Relaxed point defects in CdMg2TeSe2 (Cc)

Each is one defect in a periodic cell, named by the atoms that it adds and removes. Nearby atoms may have rearranged, and its site needn't be the most stable one. Unless it was free, the lattice is the bulk crystal's, which may come from another functional.

Se in place of one Mg atom (Cd8Mg15Se17Te8, charge +1, atomic moments summing to 0.6 μB), loosely relaxed in r2SCAN+rVV10:
48
Lattice="-6.2483 -6.509 7.0773 6.2483 -6.509 -7.0773 8.7893 -6.509 7.0692" pbc="T T T"
Mg 8.887 -9.601 -3.595
Cd 5.046 -7.758 -3.443
Se 3.698 -9.875 -2.688
Se 7.582 -7.588 -2.673
Te 3.724 -5.382 -2.748
Mg 11.314 -9.917 -0.057
Mg 7.463 -7.454 -0.134
Mg 0.119 -3.46 -0.051
Cd 7.575 -11.817 0.037
Cd 3.88 -5.24 -0.004
Se 3.85 -9.973 0.476
Se 2.323 -12 0.927
Se 10.083 -11.961 0.887
Te 2.504 -7.722 0.897
Se 6.33 -5.412 0.908
Se 2.5 -3.163 0.903
Se 6.466 -9.547 0.965
Mg 10.133 -16.119 3.433
Mg 9.882 -11.963 3.446
Mg 2.368 -11.936 3.534
Mg -1.187 -9.608 3.512
Mg -1.4 -5.442 3.454
Mg 6.129 -5.429 3.47
Cd 6.306 -14.222 3.613
Mg 6.422 -9.574 3.555
Cd 2.551 -7.727 3.777
Te 5.018 -11.827 4.318
Te 1.24 -5.328 4.323
Se 4.999 -16.374 4.448
Se 8.844 -14.112 4.4
Se -2.446 -7.575 4.436
Se 5.093 -7.569 4.449
Se 1.193 -9.875 4.47
Se 8.793 -9.885 4.457
Mg 8.58 -14.178 6.92
Mg 1.349 -9.889 7.046
Mg -2.624 -7.576 6.98
Mg 4.904 -7.589 7.012
Cd 8.578 -18.335 7.057
Cd 5.124 -11.795 7.118
Te 3.793 -14.145 7.891
Se 3.749 -9.668 7.94
Te 7.525 -7.743 7.905
Te -0.019 -7.632 7.898
Se 7.44 -16.167 8.002
Se 7.663 -12.018 7.952
Cd 3.823 -14.233 10.685
Te 2.511 -11.855 11.383

Se in place of one Mg atom (Cd8Mg15Se17Te8, charge -1, atomic moments summing to 0.6 μB), loosely relaxed in r2SCAN+rVV10:
48
Lattice="-6.2483 -6.509 7.0773 6.2483 -6.509 -7.0773 8.7893 -6.509 7.0692" pbc="T T T"
Mg 8.827 -9.606 -3.584
Cd 5.007 -7.743 -3.533
Se 3.587 -9.816 -2.791
Se 7.55 -7.568 -2.713
Te 3.731 -5.364 -2.701
Se 5.014 -9.451 -0.34
Mg 7.181 -7.638 -0.177
Mg 11.326 -9.885 -0.034
Mg 0.124 -3.456 0.032
Cd 7.622 -11.971 0.104
Cd 0.064 -11.825 0.124
Cd 3.705 -5.382 0.113
Te 2.57 -7.845 0.771
Se 10.146 -11.972 0.935
Se 2.533 -11.829 0.873
Se 6.265 -5.477 0.9
Se 2.501 -3.146 0.925
Se 6.851 -9.708 1.316
Mg 10.002 -16.104 3.428
Mg 2.305 -11.939 3.36
Mg 9.898 -11.962 3.497
Mg -1.227 -9.587 3.502
Mg 6.104 -5.458 3.464
Mg -1.458 -5.4 3.513
Cd 6.242 -14.209 3.629
Cd 2.47 -7.732 3.552
Mg 6.347 -9.618 3.811
Se 8.772 -14.077 4.438
Te 4.914 -11.867 4.401
Se 1.161 -9.88 4.435
Te 1.205 -5.344 4.386
Se 4.954 -16.397 4.459
Se 8.799 -9.889 4.534
Se -2.5 -7.564 4.457
Se 4.989 -7.558 4.46
Mg 8.693 -14.149 7.015
Mg 1.282 -9.969 7.003
Mg 4.875 -7.606 7.02
Mg -2.743 -7.458 7.044
Cd 5.091 -11.833 7.201
Te 7.506 -7.708 7.819
Te 3.695 -14.139 7.854
Se 3.672 -9.672 7.93
Te -0.077 -7.716 7.908
Se 7.46 -16.171 7.99
Se 7.629 -12.002 8.003
Cd 3.772 -14.207 10.649
Te 2.454 -11.852 11.444

Te in place of one Mg atom (Cd8Mg15Se16Te9, charge +2), loosely relaxed in r2SCAN+rVV10:
48
Lattice="-6.2483 -6.509 7.0773 6.2483 -6.509 -7.0773 8.7893 -6.509 7.0692" pbc="T T T"
Mg 8.895 -9.617 -3.574
Cd 5.118 -7.558 -3.504
Se 3.684 -9.77 -2.843
Te 3.685 -5.326 -2.719
Se 7.593 -7.606 -2.631
Te 3.892 -10.042 -0.071
Mg 7.471 -7.464 -0.088
Cd 7.607 -11.865 0.027
Mg 11.336 -9.923 -0.048
Cd 3.913 -5.212 0.018
Mg 0.119 -3.47 -0.048
Se 10.09 -11.955 0.899
Te 2.533 -7.735 0.874
Se 6.346 -5.419 0.93
Se 2.483 -3.188 0.931
Se 2.357 -12.048 0.967
Se 6.449 -9.589 1
Mg 9.989 -16.095 3.394
Mg 9.851 -11.948 3.445
Mg -1.381 -5.48 3.435
Mg -1.2 -9.575 3.519
Mg 6.143 -5.418 3.491
Cd 6.295 -14.227 3.629
Mg 2.384 -11.942 3.601
Mg 6.395 -9.576 3.627
Cd 2.571 -7.775 3.817
Te 5.017 -11.838 4.347
Te 1.242 -5.359 4.308
Se 8.828 -14.083 4.426
Se 5 -16.377 4.464
Se 1.172 -9.887 4.473
Se 8.777 -9.875 4.468
Se 5.095 -7.551 4.468
Se -2.457 -7.547 4.467
Mg 8.562 -14.157 6.94
Mg 1.348 -9.895 7.047
Mg -2.609 -7.645 7.004
Mg 4.9 -7.58 7.03
Cd 8.593 -18.327 7.092
Cd 5.094 -11.824 7.142
Te 3.79 -14.174 7.916
Se 3.748 -9.67 7.927
Te 7.531 -7.747 7.89
Te -0.012 -7.644 7.914
Se 7.458 -16.159 8.019
Se 7.638 -12 7.959
Cd 3.819 -14.239 10.701
Te 2.526 -11.859 11.419

Te in place of one Mg atom (Cd8Mg15Se16Te9, charge +1, atomic moments summing to 0.6 μB), loosely relaxed in r2SCAN+rVV10:
48
Lattice="-6.2483 -6.509 7.0773 6.2483 -6.509 -7.0773 8.7893 -6.509 7.0692" pbc="T T T"
Mg 8.86 -9.6 -3.576
Cd 5.085 -7.562 -3.485
Se 3.687 -9.811 -2.893
Te 3.701 -5.306 -2.678
Se 7.576 -7.574 -2.624
Te 4.131 -10.439 -0.242
Mg 7.429 -7.459 -0.072
Mg 11.34 -9.896 -0.047
Mg 0.128 -3.45 -0.035
Cd 7.664 -11.849 0.077
Cd 3.796 -5.341 0.104
Te 2.516 -7.739 0.843
Se 10.151 -11.95 0.927
Se 6.309 -5.398 0.922
Se 2.489 -3.183 0.933
Se 2.353 -12.114 0.955
Se 6.486 -9.61 1.011
Mg 9.986 -16.08 3.424
Mg -1.358 -5.479 3.421
Mg 9.879 -11.944 3.474
Mg -1.185 -9.578 3.516
Mg 6.126 -5.419 3.48
Cd 6.281 -14.218 3.645
Mg 2.362 -11.908 3.572
Mg 6.378 -9.563 3.614
Cd 2.552 -7.719 3.659
Se 8.811 -14.066 4.44
Te 4.997 -11.826 4.354
Te 1.241 -5.332 4.364
Se 4.978 -16.372 4.464
Se 8.768 -9.867 4.471
Se 1.188 -9.845 4.473
Se -2.456 -7.549 4.454
Se 5.07 -7.544 4.465
Mg 8.664 -14.117 6.99
Mg 1.32 -9.885 7.041
Mg -2.605 -7.649 7.004
Mg 4.894 -7.588 7.022
Cd 8.599 -18.299 7.114
Cd 5.082 -11.796 7.154
Te 3.773 -14.153 7.911
Se 7.618 -11.973 7.943
Se 3.717 -9.654 7.947
Te 7.521 -7.73 7.895
Te -0.004 -7.625 7.928
Se 7.456 -16.121 8.012
Cd 3.815 -14.229 10.699
Te 2.508 -11.85 11.426

Mg in place of one Se atom (Cd8Mg17Se15Te8, charge +2), relaxed in r2SCAN+rVV10:
48
Lattice="-6.2483 -6.509 7.0773 6.2483 -6.509 -7.0773 8.7893 -6.509 7.0692" pbc="T T T"
Mg 8.873 -9.504 -3.612
Cd 5.006 -7.699 -3.437
Se 3.65 -9.826 -2.582
Se 7.53 -7.52 -2.624
Te 3.716 -5.228 -2.598
Mg 11.38 -9.913 -0.056
Mg 3.823 -9.809 -0.052
Cd 7.577 -11.649 0.033
Mg 7.386 -7.467 -0.042
Mg 0.028 -3.326 0.003
Cd 3.656 -5.585 0.242
Cd 0.783 -11.792 0.352
Se 2.566 -3.033 0.818
Se 10.052 -11.884 0.945
Se 6.174 -9.553 0.918
Te 2.289 -7.791 0.995
Mg -1.282 -9.48 3.218
Mg 2.113 -11.823 3.501
Mg 9.826 -11.847 3.509
Mg 6.286 -9.526 3.515
Mg -1.447 -5.396 3.492
Mg 10.034 -16.076 3.551
Mg 6.183 -5.363 3.556
Cd 6.207 -14.111 3.663
Cd 2.486 -7.612 3.815
Te 4.788 -11.741 4.27
Te 1.188 -5.206 4.33
Se 4.97 -16.311 4.448
Se 8.754 -14 4.414
Se 8.655 -9.81 4.496
Se 5.037 -7.491 4.479
Se 0.974 -9.735 4.6
Se -2.5 -7.571 4.596
Mg -1.495 -9.515 6.244
Mg 8.504 -14.039 6.966
Cd 4.998 -11.754 7.1
Mg 5.008 -7.447 7.057
Mg 1.484 -9.754 7.197
Mg -3.058 -7.003 7.238
Se 7.609 -16.287 7.827
Te 3.779 -14.146 7.929
Te -0.201 -7.488 7.885
Se 7.522 -11.89 7.985
Se 0.009 -11.768 7.986
Se 3.833 -9.53 8.038
Te 7.654 -7.473 7.95
Cd 3.71 -14.162 10.724
Te 2.546 -11.811 11.652

Mg in place of one Se atom (Cd8Mg17Se15Te8, charge +4), loosely relaxed in r2SCAN+rVV10:
48
Lattice="-6.2483 -6.509 7.0773 6.2483 -6.509 -7.0773 8.7893 -6.509 7.0692" pbc="T T T"
Mg 8.91 -9.698 -3.486
Cd 4.987 -7.664 -3.372
Te 3.731 -5.328 -2.643
Se 3.527 -9.884 -2.489
Se 7.486 -7.785 -2.491
Mg 1.172 -9.654 -0.974
Mg 4.461 -9.126 -0.257
Cd 7.728 -11.84 0.043
Mg 11.389 -9.946 0.003
Mg 0.23 -3.456 -0.027
Mg 7.619 -7.648 0.097
Cd 3.809 -5.391 0.152
Te 2.386 -7.793 0.915
Se 6.338 -5.562 0.922
Se 10.198 -11.994 0.976
Se 6.462 -9.718 1.021
Se 2.542 -3.213 1.015
Mg -1.085 -9.685 3.419
Mg 9.916 -11.993 3.513
Mg 6.203 -5.473 3.466
Mg 6.379 -9.635 3.58
Mg -1.394 -5.455 3.648
Cd 6.305 -14.399 3.717
Cd 2.599 -7.784 3.786
Mg 2.378 -12.107 4.154
Te 5.064 -11.962 4.286
Se -2.369 -7.682 4.405
Se 5.139 -7.589 4.433
Te 1.252 -5.416 4.372
Se 5.026 -16.509 4.534
Se 8.752 -9.952 4.517
Se 1.22 -9.925 4.474
Se 8.893 -14.211 4.553
Mg -2.192 -8.189 6.837
Cd 8.067 -18.647 6.997
Mg 4.817 -7.613 6.952
Mg 8.471 -13.786 7.111
Cd 5.149 -11.807 7.069
Mg 1.241 -9.981 7.055
Se 3.68 -9.731 7.762
Se 7.699 -16.187 7.863
Te 3.968 -14.161 7.986
Te 7.394 -7.961 8.034
Te 0.149 -7.645 8.022
Se 7.554 -11.757 8.158
Mg 3.863 -9.538 10.203
Cd 3.892 -14.403 10.753
Te 2.695 -11.862 11.463

Mg in place of one Se atom (Cd8Mg17Se15Te8, charge -2), relaxed in r2SCAN+rVV10:
48
Lattice="-6.2483 -6.509 7.0773 6.2483 -6.509 -7.0773 8.7893 -6.509 7.0692" pbc="T T T"
Mg 8.724 -9.661 -3.588
Cd 5.038 -7.734 -3.476
Te 3.85 -5.24 -2.719
Se 3.793 -9.896 -2.592
Se 7.556 -7.534 -2.621
Mg 11.272 -9.889 -0.188
Mg 0.109 -3.374 -0.055
Cd 0.131 -11.77 0.017
Cd 7.528 -11.78 -0.035
Mg 3.857 -9.82 -0.019
Mg 7.435 -7.596 -0.022
Cd 3.633 -5.497 0.154
Se 2.698 -12.023 0.677
Se 10.087 -11.894 0.882
Se 6.262 -9.635 0.942
Se 6.296 -5.419 0.902
Se 2.501 -3.153 0.86
Te 2.447 -7.768 1.136
Mg -0.665 -9.602 3.006
Mg 2.132 -11.648 3.163
Mg 9.947 -11.851 3.438
Mg 6.308 -9.506 3.547
Mg -1.25 -5.485 3.51
Mg 6.008 -5.51 3.512
Mg 10.167 -16.054 3.664
Cd 6.225 -14.059 3.736
Se 4.936 -16.326 4.345
Se -2.296 -7.732 4.292
Te 1.373 -5.522 4.301
Se 8.863 -13.954 4.421
Te 4.809 -11.716 4.35
Se 8.751 -9.817 4.428
Se 4.895 -7.592 4.419
Cd 1.486 -8.707 4.524
Mg 0.356 -11.418 5.249
Mg -2.475 -7.689 6.864
Mg 4.93 -7.511 6.937
Mg 8.787 -14.011 6.986
Cd 5.079 -11.728 7.132
Mg 1.662 -9.763 7.196
Se 7.448 -16.116 7.616
Te 3.809 -14.13 7.903
Te 7.571 -7.603 7.874
Se 7.618 -11.909 7.961
Te 0.049 -7.628 8.036
Se 3.991 -9.55 8.201
Cd 3.934 -14.179 10.722
Te 2.482 -11.846 11.349

Mg in place of one Se atom (Cd8Mg17Se15Te8, charge -4), loosely relaxed in r2SCAN+rVV10:
48
Lattice="-6.2483 -6.509 7.0773 6.2483 -6.509 -7.0773 8.7893 -6.509 7.0692" pbc="T T T"
Cd 4.956 -7.753 -3.61
Te 3.536 -5.347 -2.809
Se 3.737 -9.889 -2.673
Se 7.483 -7.61 -2.649
Cd 7.476 -11.834 -0.091
Mg 11.236 -9.875 -0.132
Mg 3.894 -9.831 -0.075
Mg 7.351 -7.483 -0.089
Mg 0.098 -3.245 -0.048
Cd 3.75 -5.408 0.051
Se 2.981 -11.99 0.841
Se 10.03 -11.942 0.834
Se 6.317 -9.626 0.888
Se 2.506 -3.14 0.872
Te 2.533 -7.703 1.001
Se 6.295 -5.407 0.996
Cd 0.43 -11.273 1.821
Mg 9.717 -11.954 3.384
Mg 2.87 -11.37 3.441
Mg -1.318 -9.348 3.362
Mg 10.105 -16.211 3.48
Cd 6.386 -14.453 3.516
Mg 6.38 -9.494 3.501
Mg -1.267 -5.455 3.507
Mg 2.392 -3.226 3.485
Mg 6.144 -5.508 3.569
Cd 1.436 -9.016 3.918
Te 1.346 -5.655 4.252
Se 4.838 -16.405 4.384
Se 8.88 -14.136 4.424
Te 5.387 -11.961 4.368
Se 8.783 -9.784 4.414
Se 5.027 -7.599 4.42
Se -2.67 -7.434 4.387
Mg 0.231 -11.498 4.655
Mg 1.588 -10.066 6.658
Mg -2.454 -7.646 6.941
Mg 5.042 -7.539 6.94
Mg 8.777 -14.063 7.025
Cd 5.188 -11.777 7.148
Se 7.312 -15.984 7.8
Te 0.186 -7.84 7.812
Te 7.69 -7.387 7.805
Te 3.724 -14.08 7.887
Se 7.716 -11.861 7.98
Se 3.874 -9.627 7.979
Cd 3.573 -13.928 10.707
Te 2.407 -11.675 11.74

Mg in place of one Se atom (Cd8Mg17Se15Te8, charge +3, atomic moments summing to 0.3 μB), relaxed in r2SCAN+rVV10:
48
Lattice="-6.2483 -6.509 7.0773 6.2483 -6.509 -7.0773 8.7893 -6.509 7.0692" pbc="T T T"
Mg 8.882 -9.502 -3.618
Cd 5.002 -7.659 -3.402
Se 3.675 -9.839 -2.601
Se 7.513 -7.568 -2.557
Te 3.7 -5.249 -2.597
Mg 4.07 -9.545 -0.152
Mg 11.313 -9.895 -0.088
Cd 0.164 -11.898 0.004
Cd 7.581 -11.685 0.039
Mg 7.437 -7.442 0.025
Mg 0.091 -3.424 -0.015
Cd 3.602 -5.624 0.249
Se 2.574 -3.073 0.818
Se 10.055 -11.882 0.934
Se 6.295 -9.53 0.978
Te 2.279 -7.867 1.014
Mg -1.255 -9.552 3.224
Mg 10.081 -16.006 3.535
Mg 9.821 -11.851 3.48
Mg -1.423 -5.431 3.505
Mg 6.134 -5.342 3.476
Mg 6.321 -9.473 3.558
Cd 6.201 -14.121 3.667
Cd 2.511 -7.567 3.821
Mg 2.191 -11.8 4.127
Te 4.884 -11.712 4.319
Te 1.194 -5.189 4.343
Se 4.967 -16.31 4.428
Se 8.751 -13.992 4.396
Se 8.685 -9.819 4.5
Se 5.052 -7.454 4.473
Se -2.474 -7.627 4.56
Se 0.962 -9.65 4.695
Mg -1.431 -9.578 6.274
Mg 8.514 -14.052 6.933
Mg 4.975 -7.437 7.037
Cd 5.077 -11.703 7.14
Mg -3.141 -7.106 7.088
Mg 1.452 -9.625 7.324
Se 7.527 -16.249 7.815
Te 3.829 -14.097 7.892
Se -0.027 -11.724 7.927
Te -0.293 -7.426 7.912
Se 7.576 -11.929 8.012
Se 3.84 -9.51 8.035
Te 7.601 -7.649 7.974
Cd 3.775 -14.251 10.664
Te 2.556 -11.827 11.373

Mg in place of one Se atom (Cd8Mg17Se15Te8, charge +1, atomic moments summing to 0.3 μB), loosely relaxed in r2SCAN+rVV10:
48
Lattice="-6.2483 -6.509 7.0773 6.2483 -6.509 -7.0773 8.7893 -6.509 7.0692" pbc="T T T"
Mg 8.859 -9.456 -3.654
Cd 5.027 -7.735 -3.438
Se 3.676 -9.845 -2.552
Se 7.549 -7.469 -2.64
Te 3.729 -5.273 -2.566
Mg 11.269 -9.837 -0.067
Mg 7.301 -7.464 -0.071
Cd 7.54 -11.658 0.035
Mg 3.714 -10.159 0.021
Mg 0.041 -3.292 -0.017
Cd 3.552 -5.626 0.31
Cd 0.893 -11.677 0.601
Se 2.593 -3.006 0.768
Se 10.033 -11.868 0.935
Se 6.116 -9.571 0.895
Se 6.215 -5.251 0.915
Te 2.289 -7.938 1.011
Mg -1.227 -9.584 3.172
Mg 2.021 -11.724 3.383
Mg 9.848 -11.837 3.508
Mg 6.283 -9.526 3.488
Mg -1.447 -5.412 3.484
Mg 10.068 -16.082 3.582
Mg 6.223 -5.331 3.575
Cd 6.207 -14.074 3.67
Cd 2.481 -7.619 3.822
Te 4.743 -11.717 4.247
Te 1.202 -5.187 4.311
Se 4.948 -16.284 4.425
Se 8.769 -13.987 4.429
Se 8.664 -9.787 4.469
Se -2.443 -7.659 4.47
Se 5.051 -7.474 4.475
Se 0.971 -9.709 4.701
Mg -1.42 -9.594 6.233
Mg 8.498 -14.049 6.991
Cd 5.013 -11.748 7.069
Mg 5.053 -7.418 7.066
Mg -2.952 -6.992 7.055
Mg 1.532 -9.773 7.267
Se 7.45 -16.227 7.778
Te 3.68 -14.075 7.932
Te -0.117 -7.543 7.892
Te 7.701 -7.439 7.947
Se 7.541 -11.864 7.969
Se 3.894 -9.519 8.063
Cd 3.717 -14.099 10.741
Te 2.561 -11.775 11.76

Mg in place of one Se atom (Cd8Mg17Se15Te8, charge -1, atomic moments summing to 0.3 μB), relaxed in r2SCAN+rVV10:
48
Lattice="-6.2483 -6.509 7.0773 6.2483 -6.509 -7.0773 8.7893 -6.509 7.0692" pbc="T T T"
Mg 8.76 -9.639 -3.576
Cd 5.002 -7.728 -3.489
Se 3.771 -9.885 -2.592
Se 7.542 -7.506 -2.628
Te 3.78 -5.287 -2.631
Mg 11.315 -9.923 -0.174
Cd 0.105 -11.798 -0.053
Cd 7.542 -11.748 -0.014
Mg 3.853 -9.833 -0.023
Mg 7.464 -7.613 -0.022
Mg 0.099 -3.38 -0.048
Cd 3.59 -5.511 0.249
Se 2.666 -12.033 0.633
Se 6.335 -5.363 0.78
Se 10.09 -11.906 0.888
Se 6.251 -9.615 0.94
Se 2.493 -3.15 0.887
Te 2.424 -7.821 1.198
Mg 2.147 -11.698 3.103
Mg -0.721 -9.67 3.098
Mg 9.9 -11.882 3.438
Mg 6.318 -9.487 3.542
Mg -1.266 -5.463 3.505
Mg 6.067 -5.477 3.46
Mg 10.155 -16.048 3.635
Cd 6.194 -14.03 3.765
Se 4.964 -16.331 4.347
Te 4.776 -11.676 4.349
Se -2.252 -7.748 4.296
Te 1.356 -5.472 4.32
Se 8.825 -13.98 4.443
Se 8.753 -9.821 4.433
Se 4.926 -7.54 4.376
Cd 1.681 -8.618 4.569
Mg 0.324 -11.478 5.196
Mg -2.481 -7.703 6.866
Mg 4.929 -7.505 6.905
Mg 8.773 -14.033 7.01
Cd 5.082 -11.731 7.134
Mg 1.629 -9.66 7.234
Se 7.481 -16.155 7.688
Te 3.841 -14.153 7.872
Te 7.561 -7.605 7.867
Se 7.614 -11.917 7.963
Te 0.022 -7.569 8.057
Se 3.978 -9.545 8.168
Cd 3.968 -14.236 10.682
Te 2.522 -11.877 11.292

Mg in place of one Se atom (Cd8Mg17Se15Te8, charge -3, atomic moments summing to 0.3 μB), loosely relaxed in r2SCAN+rVV10:
48
Lattice="-6.2483 -6.509 7.0773 6.2483 -6.509 -7.0773 8.7893 -6.509 7.0692" pbc="T T T"
Mg 8.671 -9.7 -3.588
Cd 4.959 -7.77 -3.603
Te 3.628 -5.316 -2.689
Se 3.73 -9.881 -2.646
Se 7.504 -7.573 -2.644
Mg 11.232 -9.873 -0.193
Cd 7.511 -11.85 -0.064
Mg 3.896 -9.857 -0.055
Mg 7.381 -7.555 -0.076
Mg 0.094 -3.256 -0.042
Cd 3.683 -5.45 0.188
Se 10.07 -11.931 0.837
Se 2.924 -11.992 0.876
Se 6.312 -9.66 0.898
Se 6.306 -5.415 0.87
Se 2.499 -3.137 0.885
Te 2.48 -7.78 1.059
Cd 0.346 -11.342 1.791
Mg -1.362 -9.304 3.239
Mg 9.806 -11.902 3.382
Mg 10.099 -16.197 3.492
Cd 6.413 -14.387 3.507
Mg 2.763 -11.558 3.472
Mg 6.387 -9.5 3.506
Mg 6.132 -5.506 3.486
Mg -1.27 -5.438 3.517
Cd 1.341 -8.926 3.954
Se 4.873 -16.383 4.325
Te 1.344 -5.59 4.273
Se 8.92 -14.076 4.403
Te 5.328 -11.938 4.37
Se 8.791 -9.787 4.423
Se 5.002 -7.596 4.379
Se -2.652 -7.434 4.404
Mg 0.217 -11.493 4.675
Mg 1.682 -10.042 6.696
Mg 5.05 -7.52 6.906
Mg 8.764 -14.053 6.995
Mg -2.465 -7.639 6.963
Cd 5.199 -11.791 7.156
Se 7.32 -16.01 7.73
Te 0.19 -7.849 7.792
Te 7.69 -7.387 7.813
Te 3.744 -14.094 7.895
Se 7.719 -11.871 7.988
Se 3.924 -9.614 7.987
Cd 3.59 -13.935 10.718
Te 2.381 -11.685 11.689

Mg in place of one Te atom (Cd8Mg17Se16Te7, charge +2), relaxed in r2SCAN+rVV10:
48
Lattice="-6.2483 -6.509 7.0773 6.2483 -6.509 -7.0773 8.7893 -6.509 7.0692" pbc="T T T"
Mg 8.941 -9.578 -3.521
Cd 5.128 -7.636 -3.444
Se 3.79 -9.827 -2.614
Se 7.672 -7.525 -2.631
Te 3.781 -5.399 -2.431
Mg 4.16 -10.25 -0.142
Mg 7.491 -7.528 -0.078
Cd 0.113 -11.805 0.047
Cd 7.687 -11.802 0.042
Mg 0.187 -3.356 0.001
Mg 11.479 -10.143 0.098
Mg 0.783 -7.462 0.408
Cd 3.575 -5.814 0.439
Se 2.641 -11.961 0.93
Se 6.369 -9.629 0.925
Se 6.285 -5.458 0.86
Se 10.136 -12.04 1.045
Se 2.563 -3.287 0.985
Cd 2.684 -7.503 2.867
Mg 6.231 -5.451 3.44
Cd 6.448 -14.314 3.458
Mg 2.497 -11.895 3.51
Mg 6.457 -9.568 3.526
Mg -1.288 -5.443 3.533
Mg 10.15 -16.079 3.594
Mg 9.983 -11.961 3.636
Mg -1.065 -9.656 3.614
Se 1.435 -9.683 4.245
Se 5.022 -7.572 4.298
Te 1.371 -5.375 4.331
Te 5.199 -11.924 4.478
Se 8.832 -9.836 4.483
Se -2.319 -7.591 4.517
Se 5.149 -16.362 4.583
Se 8.914 -14.08 4.804
Mg 6.662 -13.958 6.455
Mg 1.325 -9.936 6.86
Mg 4.894 -7.583 6.894
Mg -2.62 -7.687 7.079
Cd 5.015 -11.56 7.302
Te 0.072 -7.653 7.839
Te 3.99 -14.187 7.884
Te 7.524 -7.634 7.895
Se 7.724 -15.982 7.992
Se 7.72 -12.027 7.973
Se 3.655 -9.533 8.06
Cd 3.98 -14.242 10.738
Te 2.607 -11.879 11.408

Mg in place of one Te atom (Cd8Mg17Se16Te7, charge +4), relaxed in r2SCAN+rVV10:
48
Lattice="-6.2483 -6.509 7.0773 6.2483 -6.509 -7.0773 8.7893 -6.509 7.0692" pbc="T T T"
Mg 8.959 -9.688 -3.563
Cd 5.126 -7.858 -3.278
Se 3.772 -9.994 -2.579
Se 7.656 -7.692 -2.622
Te 3.584 -5.533 -2.536
Mg 1.115 -5.464 -0.891
Mg 4.194 -10.384 -0.123
Mg 7.611 -7.681 -0.084
Cd 7.453 -11.9 -0.031
Cd 0.191 -11.686 0.026
Mg 11.414 -10.131 -0.016
Cd 4.361 -4.738 0.001
Se 9.977 -12.053 0.749
Se 6.357 -9.674 0.948
Se 2.352 -3.298 0.873
Se 2.632 -11.991 0.991
Se 6.522 -5.577 1.004
Te 13.717 -13.843 1.05
Mg 9.786 -12.014 3.205
Mg -1.32 -5.552 3.444
Cd 6.356 -14.278 3.524
Mg 2.477 -12.059 3.549
Mg -1.199 -9.71 3.543
Mg 6.441 -9.715 3.526
Mg 6.174 -5.515 3.568
Mg 10.149 -16.158 3.655
Cd 2.548 -7.89 4.16
Te 1.317 -5.454 4.243
Se 5.127 -7.706 4.45
Se 5.094 -16.412 4.481
Te 5.115 -11.94 4.455
Se 1.194 -10.062 4.521
Se 8.871 -9.96 4.547
Se -2.347 -7.652 4.511
Se 8.91 -14.027 4.676
Mg 7.228 -14.07 6.722
Mg 4.974 -7.628 7.016
Mg 1.493 -10.027 7.12
Mg 8.637 -9.471 7.111
Mg -2.695 -7.648 7.051
Cd 5.07 -11.66 7.238
Te 4.03 -14.211 7.897
Se 7.792 -11.858 7.899
Te -0.02 -7.806 7.861
Se 7.526 -16.195 8.038
Se 3.805 -9.592 8.139
Cd 3.967 -14.263 10.698
Te 2.572 -11.953 11.44

Mg in place of one Te atom (Cd8Mg17Se16Te7, charge -2), relaxed in r2SCAN+rVV10:
48
Lattice="-6.2483 -6.509 7.0773 6.2483 -6.509 -7.0773 8.7893 -6.509 7.0692" pbc="T T T"
Mg 8.713 -9.593 -3.521
Cd 5.023 -7.632 -3.427
Se 7.542 -7.521 -2.571
Se 3.685 -9.764 -2.399
Te 3.686 -5.364 -2.436
Mg 2.608 -7.419 -0.566
Cd 7.65 -11.863 -0.148
Mg 11.374 -9.94 -0.088
Mg 7.365 -7.534 -0.009
Mg 0.075 -3.459 -0.008
Cd -0.014 -11.817 0.105
Mg 3.85 -10.024 0.376
Se 2.492 -12.09 0.943
Se 10.122 -11.962 0.891
Se 6.402 -9.754 0.874
Se 2.365 -2.939 0.985
Cd 3.394 -5.43 1.232
Cd 3.287 -8.057 2.267
Mg 6.115 -5.458 3.371
Mg 10.098 -16.084 3.533
Cd 6.192 -14.233 3.483
Mg 9.933 -11.981 3.467
Mg 2.31 -11.868 3.501
Mg 6.398 -9.606 3.468
Mg -1.127 -9.649 3.577
Mg -1.328 -5.335 3.58
Te 1.348 -5.528 4.172
Te 4.974 -11.841 4.348
Se 1.312 -9.687 4.293
Se 4.93 -16.396 4.407
Se 8.69 -14.079 4.36
Se -2.451 -7.551 4.401
Se 5.17 -7.593 4.426
Se 8.774 -9.902 4.467
Mg 1.378 -9.914 6.861
Mg 8.681 -14.064 7.05
Mg -2.615 -7.594 6.951
Mg 4.883 -7.597 6.95
Cd 5.019 -11.786 7.155
Te 0.005 -7.665 7.781
Te 3.775 -14.201 7.893
Se 0.134 -11.871 7.906
Te 7.472 -7.701 7.936
Se 7.469 -16.171 8.035
Se 7.507 -11.927 8.042
Se 3.719 -9.628 8.007
Cd 3.797 -14.22 10.699
Te 2.498 -11.837 11.449

Mg in place of one Te atom (Cd8Mg17Se16Te7, charge -4), relaxed in r2SCAN+rVV10:
48
Lattice="-6.2483 -6.509 7.0773 6.2483 -6.509 -7.0773 8.7893 -6.509 7.0692" pbc="T T T"
Cd 5.028 -7.676 -3.432
Se 7.614 -7.639 -2.672
Te 3.86 -5.255 -2.651
Se 3.781 -9.879 -2.623
Mg 0.266 -7.62 -0.154
Mg 11.295 -9.976 -0.134
Mg 7.308 -7.568 -0.085
Cd 7.505 -11.6 0.035
Mg 3.094 -9.289 0.042
Mg 2.765 -5.92 0.044
Mg 0.139 -3.595 -0.047
Cd 0.008 -11.818 0.131
Se 2.52 -3.225 0.81
Se 10.092 -11.983 0.911
Se 2.543 -11.863 0.89
Se 6.026 -9.561 0.92
Se 6.315 -5.432 0.897
Cd 4.136 -7.338 2.029
Cd 1.485 -7.888 2.287
Mg -0.971 -9.521 3.335
Mg -1.252 -5.438 3.441
Mg 6.303 -5.369 3.442
Mg 2.532 -3.221 3.382
Mg 10.234 -16.065 3.47
Cd 6.254 -14.201 3.512
Mg 10.062 -12.012 3.495
Mg 2.339 -11.937 3.457
Mg 6.443 -9.61 3.463
Se 8.784 -14.109 4.288
Se 4.964 -16.382 4.367
Te 4.998 -11.829 4.353
Se 8.828 -9.934 4.41
Se -2.402 -7.581 4.407
Te 1.359 -5.492 4.374
Se 1.285 -9.927 4.53
Se 5.419 -7.527 4.511
Mg 1.295 -9.927 7.039
Mg 4.923 -7.577 7.002
Mg -2.702 -7.549 7.006
Cd 5.016 -11.798 7.171
Se 7.405 -16.159 7.797
Te -0.031 -7.597 7.817
Te 3.704 -14.228 7.852
Se 7.507 -12.038 7.916
Te 7.57 -7.769 7.892
Se 3.708 -9.614 7.973
Cd 3.873 -14.248 10.658
Te 2.661 -11.821 11.437
